Relaxed structures: I41/amd Sn(110) on R-3m PtCoO2(01-12)

4 cells of Sn(110) on 3 of PtCoO2(01-12), with [001] along [01-1-1]; the film is strained by +2.3% and −3.3% in the plane and +0.4% along its normal. The learned potential PET-MAD placed the film on the substrate, for up to three pairs of terminations. DFT then relaxed up to 6 Å on each side of the interface, with the rest of the substrate held and the rest of the film rigid, and the same atoms of each slab alone.

The interface (Co15O30Pt15Sn24), relaxed in r2SCAN+rVV10:
84
Lattice="0 6.1582 0 -8.4461 0 0 0 0 35.84" pbc="T T F"
O -7.036 2.413 6.667
O -4.221 2.413 6.667
O -1.406 2.413 6.667
Pt -7.037 0.534 7.222
Pt -4.222 0.534 7.222
Pt -1.406 0.534 7.222
Co -8.443 3.49 7.178
Co -5.628 3.49 7.178
Co -2.812 3.49 7.178
O -7.036 4.723 7.634
O -4.221 4.723 7.634
O -1.405 4.723 7.634
O -5.63 3.092 8.983
O -2.815 3.092 8.983
O 0.001 3.092 8.983
Pt -5.632 1.155 9.526
Pt -2.816 1.155 9.526
Pt -0.001 1.155 9.526
Co -7.038 4.237 9.482
Co -4.223 4.237 9.482
Co -1.407 4.237 9.482
O -5.63 5.376 10.02
O -2.815 5.376 10.02
O 0 5.376 10.02
O -7.037 3.728 11.31
O -4.222 3.728 11.31
O -1.407 3.728 11.31
Pt -7.038 1.792 11.832
Pt -4.223 1.792 11.832
Pt -1.408 1.792 11.832
Co -5.631 4.871 11.832
Co -2.815 4.871 11.832
Co 0 4.871 11.832
O -1.408 6.024 12.35
O -7.038 6.021 12.357
O -4.224 6.022 12.356
O -5.633 4.361 13.649
O -0.006 4.372 13.648
O -2.816 4.369 13.651
Pt -8.442 2.426 14.143
Pt -5.638 2.416 14.142
Pt -2.819 2.429 14.166
Co -7.044 5.517 14.19
Co -4.229 5.516 14.187
Co -1.408 5.529 14.178
O -8.442 0.517 14.694
O -5.637 0.502 14.694
O -2.824 0.512 14.712
O -7.054 4.993 16.005
O -4.22 4.995 15.997
O -1.427 5.014 15.971
Pt -7.055 3.011 16.511
Pt -4.196 3.04 16.483
Pt -1.43 3.066 16.454
Co -5.654 6.132 16.581
Co -2.83 6.137 16.563
Co -0.003 6.127 16.601
O -7.052 1.1 17.141
O -4.216 1.109 17.131
O -1.428 1.13 17.108
Sn -0.405 4.574 18.618
Sn -5.518 3.749 18.678
Sn -5.161 0.576 19.103
Sn -1.128 1.729 19.16
Sn -2.779 5.664 20.518
Sn -3.309 2.784 20.988
Sn -7.355 1.091 21.091
Sn -7.308 4.146 21.129
Sn -1.083 0.219 23.004
Sn -5.21 1.846 23.078
Sn -1.098 3.296 23.077
Sn -5.153 4.988 23.068
Sn -3.116 1.109 25.108
Sn -7.339 2.649 25.108
Sn -3.116 4.188 25.108
Sn -7.339 5.728 25.108
Sn -5.225 0.316 27.247
Sn -1.002 1.855 27.247
Sn -5.225 3.395 27.247
Sn -1.002 4.934 27.247
Sn -7.324 1.125 29.215
Sn -3.101 2.665 29.215
Sn -7.324 4.205 29.215
Sn -3.101 5.744 29.215

The strained slab of I41/amd Sn(110) alone (Sn24), relaxed in r2SCAN+rVV10:
24
Lattice="0 6.1582 0 -8.4461 0 0 0 0 24" pbc="T T F"
Sn -5.107 0.952 6.798
Sn -0.885 2.488 6.799
Sn -5.111 4.031 6.803
Sn -0.886 5.567 6.798
Sn -7.391 1.076 8.705
Sn -3.168 2.621 8.706
Sn -7.396 4.155 8.708
Sn -3.168 5.701 8.706
Sn -0.958 0.818 11.008
Sn -5.18 2.368 11.009
Sn -0.959 3.897 11.009
Sn -5.18 5.447 11.01
Sn -3.208 1.149 13.025
Sn -7.431 2.689 13.025
Sn -3.208 4.228 13.025
Sn -7.431 5.768 13.025
Sn -5.316 0.356 15.164
Sn -1.093 1.895 15.164
Sn -5.316 3.435 15.164
Sn -1.093 4.974 15.164
Sn -7.416 1.165 17.132
Sn -3.193 2.705 17.132
Sn -7.416 4.244 17.132
Sn -3.193 5.784 17.132
